Relaxed structures from a DFT study of atomic H adsorbed on Ir(111) precovered with 7.8 CO per nm²

They can include metastable forms and reference structures, such as a clean host or a free molecule. Learned potentials proposed many of the starting structures, and made any amorphous part.

A slab (C8HIr96O8), relaxed in rev-vdW-DF2 with the first 64 atoms held:
113
Lattice="10.9144 0 0 -5.4572 9.4522 0 0 0 27.5" pbc="T T F"
Ir 1.364 0.788 6
Ir 4.093 0.788 6
Ir 6.822 0.788 6
Ir 9.55 0.788 6
Ir 0 3.151 6
Ir 2.729 3.151 6
Ir 5.457 3.151 6
Ir 8.186 3.151 6
Ir -1.364 5.514 6
Ir 1.364 5.514 6
Ir 4.093 5.514 6
Ir 6.822 5.514 6
Ir -2.729 7.877 6
Ir 0 7.877 6
Ir 2.729 7.877 6
Ir 5.457 7.877 6
Ir 0 0 8.228
Ir 2.729 0 8.228
Ir 5.457 0 8.228
Ir 8.186 0 8.228
Ir -1.364 2.363 8.228
Ir 1.364 2.363 8.228
Ir 4.093 2.363 8.228
Ir 6.822 2.363 8.228
Ir -2.729 4.726 8.228
Ir 0 4.726 8.228
Ir 2.729 4.726 8.228
Ir 5.457 4.726 8.228
Ir -4.093 7.089 8.228
Ir -1.364 7.089 8.228
Ir 1.364 7.089 8.228
Ir 4.093 7.089 8.228
Ir 0 1.575 10.456
Ir 2.729 1.575 10.456
Ir 5.457 1.575 10.456
Ir 8.186 1.575 10.456
Ir -1.364 3.938 10.456
Ir 1.364 3.938 10.456
Ir 4.093 3.938 10.456
Ir 6.822 3.938 10.456
Ir -2.729 6.301 10.456
Ir 0 6.301 10.456
Ir 2.729 6.301 10.456
Ir 5.457 6.301 10.456
Ir -4.093 8.665 10.456
Ir -1.364 8.665 10.456
Ir 1.364 8.665 10.456
Ir 4.093 8.665 10.456
Ir 1.364 0.788 12.684
Ir 4.093 0.788 12.684
Ir 6.822 0.788 12.684
Ir 9.55 0.788 12.684
Ir 0 3.151 12.684
Ir 2.729 3.151 12.684
Ir 5.457 3.151 12.684
Ir 8.186 3.151 12.684
Ir -1.364 5.514 12.684
Ir 1.364 5.514 12.684
Ir 4.093 5.514 12.684
Ir 6.822 5.514 12.684
Ir -2.729 7.877 12.684
Ir 0 7.877 12.684
Ir 2.729 7.877 12.684
Ir 5.457 7.877 12.684
Ir 8.194 0.001 14.887
Ir 1.369 2.35 14.884
Ir 4.097 2.355 14.891
Ir 6.84 2.369 14.908
Ir 9.54 2.365 14.91
Ir -0.018 4.723 14.891
Ir 2.737 4.737 14.887
Ir 5.481 4.73 14.899
Ir -4.076 7.09 14.933
Ir -1.381 7.093 14.912
Ir 1.366 7.079 14.888
Ir 4.098 7.076 14.897
Ir -5.445 9.448 14.886
Ir -0.005 9.448 14.886
Ir 8.187 4.712 14.957
Ir -2.724 9.442 14.96
Ir 0.013 1.568 17.038
Ir 5.466 1.566 17.032
Ir 1.384 3.947 17.024
Ir 4.089 3.938 17.029
Ir 0.03 6.29 17.037
Ir 1.385 8.65 17.029
Ir 4.088 8.656 17.029
Ir 5.436 6.295 17.094
Ir -2.708 6.295 17.247
Ir 8.195 1.517 17.278
Ir 2.739 1.623 17.291
Ir -1.3 3.917 17.284
Ir 6.779 3.909 17.294
Ir 2.722 6.296 17.31
Ir -4.132 8.683 17.284
Ir -1.298 8.669 17.292
H 5.404 6.292 18.695
C 8.213 1.198 19.101
C 2.759 1.935 19.114
C -0.981 3.811 19.103
C 6.498 3.782 19.115
C -2.695 6.283 19.096
C -0.978 8.747 19.111
C -4.409 8.787 19.11
C 2.653 6.293 19.152
O 8.228 0.978 20.235
O -0.771 3.73 20.237
O -0.767 8.819 20.246
O -4.591 8.867 20.248
O 2.775 2.138 20.252
O 6.308 3.692 20.252
O -2.693 6.273 20.251
O 2.61 6.293 20.306

A slab (C8HIr96O8), relaxed in rev-vdW-DF2 with the first 64 atoms held:
113
Lattice="10.9144 0 0 -5.4572 9.4522 0 0 0 27.5" pbc="T T F"
Ir 1.364 0.788 6
Ir 4.093 0.788 6
Ir 6.822 0.788 6
Ir 9.55 0.788 6
Ir 0 3.151 6
Ir 2.729 3.151 6
Ir 5.457 3.151 6
Ir 8.186 3.151 6
Ir -1.364 5.514 6
Ir 1.364 5.514 6
Ir 4.093 5.514 6
Ir 6.822 5.514 6
Ir -2.729 7.877 6
Ir 0 7.877 6
Ir 2.729 7.877 6
Ir 5.457 7.877 6
Ir 0 0 8.228
Ir 2.729 0 8.228
Ir 5.457 0 8.228
Ir 8.186 0 8.228
Ir -1.364 2.363 8.228
Ir 1.364 2.363 8.228
Ir 4.093 2.363 8.228
Ir 6.822 2.363 8.228
Ir -2.729 4.726 8.228
Ir 0 4.726 8.228
Ir 2.729 4.726 8.228
Ir 5.457 4.726 8.228
Ir -4.093 7.089 8.228
Ir -1.364 7.089 8.228
Ir 1.364 7.089 8.228
Ir 4.093 7.089 8.228
Ir 0 1.575 10.456
Ir 2.729 1.575 10.456
Ir 5.457 1.575 10.456
Ir 8.186 1.575 10.456
Ir -1.364 3.938 10.456
Ir 1.364 3.938 10.456
Ir 4.093 3.938 10.456
Ir 6.822 3.938 10.456
Ir -2.729 6.301 10.456
Ir 0 6.301 10.456
Ir 2.729 6.301 10.456
Ir 5.457 6.301 10.456
Ir -4.093 8.665 10.456
Ir -1.364 8.665 10.456
Ir 1.364 8.665 10.456
Ir 4.093 8.665 10.456
Ir 1.364 0.788 12.684
Ir 4.093 0.788 12.684
Ir 6.822 0.788 12.684
Ir 9.55 0.788 12.684
Ir 0 3.151 12.684
Ir 2.729 3.151 12.684
Ir 5.457 3.151 12.684
Ir 8.186 3.151 12.684
Ir -1.364 5.514 12.684
Ir 1.364 5.514 12.684
Ir 4.093 5.514 12.684
Ir 6.822 5.514 12.684
Ir -2.729 7.877 12.684
Ir 0 7.877 12.684
Ir 2.729 7.877 12.684
Ir 5.457 7.877 12.684
Ir -0.002 0.004 14.942
Ir 8.209 0.006 14.906
Ir 1.358 2.347 14.89
Ir 4.088 2.365 14.888
Ir 6.839 2.364 14.886
Ir -2.721 4.718 14.89
Ir 0 4.714 14.888
Ir 2.737 4.725 14.905
Ir 5.446 4.726 14.907
Ir -1.371 7.103 14.895
Ir 1.38 7.087 14.886
Ir 4.088 7.085 14.926
Ir 6.812 7.098 14.899
Ir -2.734 9.438 14.917
Ir 0.004 9.448 14.886
Ir -1.361 2.355 14.961
Ir 2.753 1.581 17.044
Ir 5.455 1.573 17.026
Ir 1.377 3.926 17.035
Ir -2.696 6.301 17.048
Ir 0.001 6.299 17.031
Ir 1.367 8.659 17.029
Ir 6.818 3.924 17.065
Ir 5.457 6.286 17.071
Ir 4.081 8.641 17.248
Ir 0.049 1.595 17.283
Ir 8.14 1.583 17.28
Ir 4.103 3.898 17.293
Ir -1.343 3.977 17.283
Ir 2.689 6.281 17.29
Ir -4.053 8.638 17.27
Ir -1.305 8.661 17.296
H 6.793 5.474 18.124
C 0.264 1.731 19.114
C 7.835 1.659 19.105
C 4.211 3.711 19.128
C -1.362 4.302 19.105
C 2.356 6.153 19.105
C -3.945 8.411 19.102
C 4.014 8.589 19.097
C -0.977 8.702 19.115
O 7.642 1.729 20.243
O -1.381 4.512 20.242
O 2.125 6.052 20.233
O -3.866 8.251 20.244
O -0.74 8.732 20.246
O 0.398 1.824 20.259
O 4.29 3.581 20.274
O 3.973 8.563 20.251

A slab (C8HIr96O8), relaxed in rev-vdW-DF2 with the first 64 atoms held:
113
Lattice="10.9144 0 0 -5.4572 9.4522 0 0 0 27.5" pbc="T T F"
Ir 1.364 0.788 6
Ir 4.093 0.788 6
Ir 6.822 0.788 6
Ir 9.55 0.788 6
Ir 0 3.151 6
Ir 2.729 3.151 6
Ir 5.457 3.151 6
Ir 8.186 3.151 6
Ir -1.364 5.514 6
Ir 1.364 5.514 6
Ir 4.093 5.514 6
Ir 6.822 5.514 6
Ir -2.729 7.877 6
Ir 0 7.877 6
Ir 2.729 7.877 6
Ir 5.457 7.877 6
Ir 0 0 8.228
Ir 2.729 0 8.228
Ir 5.457 0 8.228
Ir 8.186 0 8.228
Ir -1.364 2.363 8.228
Ir 1.364 2.363 8.228
Ir 4.093 2.363 8.228
Ir 6.822 2.363 8.228
Ir -2.729 4.726 8.228
Ir 0 4.726 8.228
Ir 2.729 4.726 8.228
Ir 5.457 4.726 8.228
Ir -4.093 7.089 8.228
Ir -1.364 7.089 8.228
Ir 1.364 7.089 8.228
Ir 4.093 7.089 8.228
Ir 0 1.575 10.456
Ir 2.729 1.575 10.456
Ir 5.457 1.575 10.456
Ir 8.186 1.575 10.456
Ir -1.364 3.938 10.456
Ir 1.364 3.938 10.456
Ir 4.093 3.938 10.456
Ir 6.822 3.938 10.456
Ir -2.729 6.301 10.456
Ir 0 6.301 10.456
Ir 2.729 6.301 10.456
Ir 5.457 6.301 10.456
Ir -4.093 8.665 10.456
Ir -1.364 8.665 10.456
Ir 1.364 8.665 10.456
Ir 4.093 8.665 10.456
Ir 1.364 0.788 12.684
Ir 4.093 0.788 12.684
Ir 6.822 0.788 12.684
Ir 9.55 0.788 12.684
Ir 0 3.151 12.684
Ir 2.729 3.151 12.684
Ir 5.457 3.151 12.684
Ir 8.186 3.151 12.684
Ir -1.364 5.514 12.684
Ir 1.364 5.514 12.684
Ir 4.093 5.514 12.684
Ir 6.822 5.514 12.684
Ir -2.729 7.877 12.684
Ir 0 7.877 12.684
Ir 2.729 7.877 12.684
Ir 5.457 7.877 12.684
Ir 0.004 0.002 14.894
Ir 8.189 0.01 14.912
Ir -1.346 2.358 14.913
Ir 1.367 2.373 14.908
Ir 4.097 2.365 14.894
Ir 6.828 2.357 14.891
Ir -2.719 4.731 14.897
Ir 0.007 4.721 14.899
Ir 2.739 4.716 14.915
Ir 5.461 4.739 14.914
Ir -4.079 7.078 14.908
Ir -1.356 7.098 14.932
Ir 1.364 7.086 14.903
Ir 4.091 7.082 14.893
Ir -2.72 9.442 14.891
Ir 0.014 9.435 14.913
Ir 2.746 1.565 17.037
Ir 5.468 1.569 17.042
Ir -1.358 3.93 17.047
Ir 6.84 3.93 17.041
Ir 2.745 6.295 17.047
Ir -4.082 8.66 17.042
Ir 4.11 8.658 17.04
Ir 0.015 6.289 17.095
Ir 0.03 1.537 17.279
Ir 8.179 1.601 17.282
Ir 1.366 3.945 17.287
Ir 4.128 3.902 17.278
Ir -2.714 6.266 17.278
Ir 5.444 6.325 17.279
Ir 1.402 8.642 17.272
Ir -1.376 8.694 17.29
H 0.004 6.308 18.696
C 0.165 1.267 19.104
C 8.068 1.865 19.109
C 4.319 3.666 19.103
C 1.301 4.075 19.127
C -2.635 6.042 19.111
C 5.29 6.572 19.106
C 1.583 8.462 19.103
C -1.49 8.922 19.12
O 0.256 1.073 20.24
O 7.993 2.05 20.248
O 4.457 3.503 20.239
O 5.179 6.742 20.244
O 1.707 8.331 20.245
O 1.255 4.168 20.277
O -2.573 5.886 20.254
O -1.567 9.074 20.264

A slab (C8HIr96O8), relaxed in rev-vdW-DF2 with the first 64 atoms held:
113
Lattice="10.9144 0 0 -5.4572 9.4522 0 0 0 27.5" pbc="T T F"
Ir 1.364 0.788 6
Ir 4.093 0.788 6
Ir 6.822 0.788 6
Ir 9.55 0.788 6
Ir 0 3.151 6
Ir 2.729 3.151 6
Ir 5.457 3.151 6
Ir 8.186 3.151 6
Ir -1.364 5.514 6
Ir 1.364 5.514 6
Ir 4.093 5.514 6
Ir 6.822 5.514 6
Ir -2.729 7.877 6
Ir 0 7.877 6
Ir 2.729 7.877 6
Ir 5.457 7.877 6
Ir 0 0 8.228
Ir 2.729 0 8.228
Ir 5.457 0 8.228
Ir 8.186 0 8.228
Ir -1.364 2.363 8.228
Ir 1.364 2.363 8.228
Ir 4.093 2.363 8.228
Ir 6.822 2.363 8.228
Ir -2.729 4.726 8.228
Ir 0 4.726 8.228
Ir 2.729 4.726 8.228
Ir 5.457 4.726 8.228
Ir -4.093 7.089 8.228
Ir -1.364 7.089 8.228
Ir 1.364 7.089 8.228
Ir 4.093 7.089 8.228
Ir 0 1.575 10.456
Ir 2.729 1.575 10.456
Ir 5.457 1.575 10.456
Ir 8.186 1.575 10.456
Ir -1.364 3.938 10.456
Ir 1.364 3.938 10.456
Ir 4.093 3.938 10.456
Ir 6.822 3.938 10.456
Ir -2.729 6.301 10.456
Ir 0 6.301 10.456
Ir 2.729 6.301 10.456
Ir 5.457 6.301 10.456
Ir -4.093 8.665 10.456
Ir -1.364 8.665 10.456
Ir 1.364 8.665 10.456
Ir 4.093 8.665 10.456
Ir 1.364 0.788 12.684
Ir 4.093 0.788 12.684
Ir 6.822 0.788 12.684
Ir 9.55 0.788 12.684
Ir 0 3.151 12.684
Ir 2.729 3.151 12.684
Ir 5.457 3.151 12.684
Ir 8.186 3.151 12.684
Ir -1.364 5.514 12.684
Ir 1.364 5.514 12.684
Ir 4.093 5.514 12.684
Ir 6.822 5.514 12.684
Ir -2.729 7.877 12.684
Ir 0 7.877 12.684
Ir 2.729 7.877 12.684
Ir 5.457 7.877 12.684
Ir 0.02 -0.001 14.901
Ir 8.192 0.009 14.892
Ir 9.55 2.346 14.895
Ir 1.382 2.36 14.922
Ir 4.077 2.367 14.91
Ir 6.817 2.355 14.886
Ir -2.725 4.731 14.881
Ir 0.011 4.724 14.884
Ir 5.446 4.725 14.885
Ir -4.076 7.092 14.909
Ir -1.371 7.09 14.909
Ir 1.371 7.079 14.884
Ir 4.099 7.081 14.896
Ir -0.015 9.449 14.891
Ir 2.729 4.717 14.968
Ir -2.724 9.436 14.951
Ir 5.478 1.566 17.038
Ir -1.368 3.926 17.027
Ir 6.836 3.935 17.027
Ir 0.015 6.293 17.038
Ir 5.47 6.288 17.035
Ir 1.378 8.671 17.029
Ir -0.023 1.575 17.08
Ir 4.092 8.673 17.075
Ir 2.742 1.572 17.236
Ir 8.143 1.6 17.323
Ir 1.318 3.946 17.279
Ir 4.153 3.945 17.291
Ir -2.712 6.237 17.285
Ir 2.738 6.35 17.279
Ir -4.099 8.623 17.273
Ir -1.296 8.644 17.287
H 10.118 0.466 18.246
C 2.745 1.561 19.087
C 1.013 4.011 19.105
C 4.468 4.017 19.112
C -2.665 5.901 19.104
C 2.744 6.643 19.108
C -4.304 8.477 19.106
C -0.974 8.549 19.106
C 7.979 1.685 19.158
O 2.748 1.55 20.243
O 0.823 4.074 20.243
O 4.669 4.084 20.249
O -2.627 5.67 20.236
O 2.747 6.819 20.25
O -4.435 8.371 20.25
O -0.763 8.477 20.241
O 7.871 1.74 20.307

A slab (C8HIr96O8), relaxed in rev-vdW-DF2 with the first 64 atoms held:
113
Lattice="10.9144 0 0 -5.4572 9.4522 0 0 0 27.5" pbc="T T F"
Ir 1.364 0.788 6
Ir 4.093 0.788 6
Ir 6.822 0.788 6
Ir 9.55 0.788 6
Ir 0 3.151 6
Ir 2.729 3.151 6
Ir 5.457 3.151 6
Ir 8.186 3.151 6
Ir -1.364 5.514 6
Ir 1.364 5.514 6
Ir 4.093 5.514 6
Ir 6.822 5.514 6
Ir -2.729 7.877 6
Ir 0 7.877 6
Ir 2.729 7.877 6
Ir 5.457 7.877 6
Ir 0 0 8.228
Ir 2.729 0 8.228
Ir 5.457 0 8.228
Ir 8.186 0 8.228
Ir -1.364 2.363 8.228
Ir 1.364 2.363 8.228
Ir 4.093 2.363 8.228
Ir 6.822 2.363 8.228
Ir -2.729 4.726 8.228
Ir 0 4.726 8.228
Ir 2.729 4.726 8.228
Ir 5.457 4.726 8.228
Ir -4.093 7.089 8.228
Ir -1.364 7.089 8.228
Ir 1.364 7.089 8.228
Ir 4.093 7.089 8.228
Ir 0 1.575 10.456
Ir 2.729 1.575 10.456
Ir 5.457 1.575 10.456
Ir 8.186 1.575 10.456
Ir -1.364 3.938 10.456
Ir 1.364 3.938 10.456
Ir 4.093 3.938 10.456
Ir 6.822 3.938 10.456
Ir -2.729 6.301 10.456
Ir 0 6.301 10.456
Ir 2.729 6.301 10.456
Ir 5.457 6.301 10.456
Ir -4.093 8.665 10.456
Ir -1.364 8.665 10.456
Ir 1.364 8.665 10.456
Ir 4.093 8.665 10.456
Ir 1.364 0.788 12.684
Ir 4.093 0.788 12.684
Ir 6.822 0.788 12.684
Ir 9.55 0.788 12.684
Ir 0 3.151 12.684
Ir 2.729 3.151 12.684
Ir 5.457 3.151 12.684
Ir 8.186 3.151 12.684
Ir -1.364 5.514 12.684
Ir 1.364 5.514 12.684
Ir 4.093 5.514 12.684
Ir 6.822 5.514 12.684
Ir -2.729 7.877 12.684
Ir 0 7.877 12.684
Ir 2.729 7.877 12.684
Ir 5.457 7.877 12.684
Ir 2.735 0.007 14.882
Ir 10.902 0.013 14.904
Ir 4.096 2.345 14.881
Ir 6.836 2.339 14.919
Ir 1.358 2.372 14.91
Ir -2.71 4.704 14.894
Ir 0.005 4.71 14.911
Ir 2.722 4.724 14.882
Ir 5.468 4.714 14.882
Ir -4.089 7.098 14.872
Ir -1.353 7.094 14.895
Ir 1.366 7.103 14.887
Ir 4.09 7.108 14.886
Ir 5.466 0.003 14.957
Ir 8.191 0.003 14.951
Ir -1.347 2.358 14.958
Ir 2.74 1.575 17.038
Ir 4.106 3.952 17.03
Ir 0.011 6.298 17.035
Ir 2.751 6.279 17.029
Ir -4.078 8.644 17.027
Ir 6.805 3.935 17.061
Ir -2.727 6.312 17.054
Ir 5.458 6.278 17.064
Ir 8.185 1.582 17.243
Ir 0.057 1.556 17.272
Ir 5.42 1.611 17.288
Ir -1.361 3.981 17.288
Ir 1.426 3.967 17.294
Ir -1.406 8.635 17.288
Ir 1.363 8.608 17.282
Ir 4.136 8.599 17.281
H 6.766 5.539 18.135
C 0.345 1.47 19.098
C 8.196 1.6 19.095
C 5.2 1.832 19.112
C 1.711 4.175 19.11
C -1.41 4.291 19.11
C 1.306 8.347 19.112
C 4.334 8.286 19.095
C -1.724 8.51 19.108
O 0.536 1.422 20.237
O 8.213 1.596 20.25
O 5.041 1.964 20.249
O 1.907 4.323 20.24
O -1.431 4.501 20.247
O 4.459 8.078 20.225
O -1.936 8.434 20.241
O 1.259 8.176 20.254
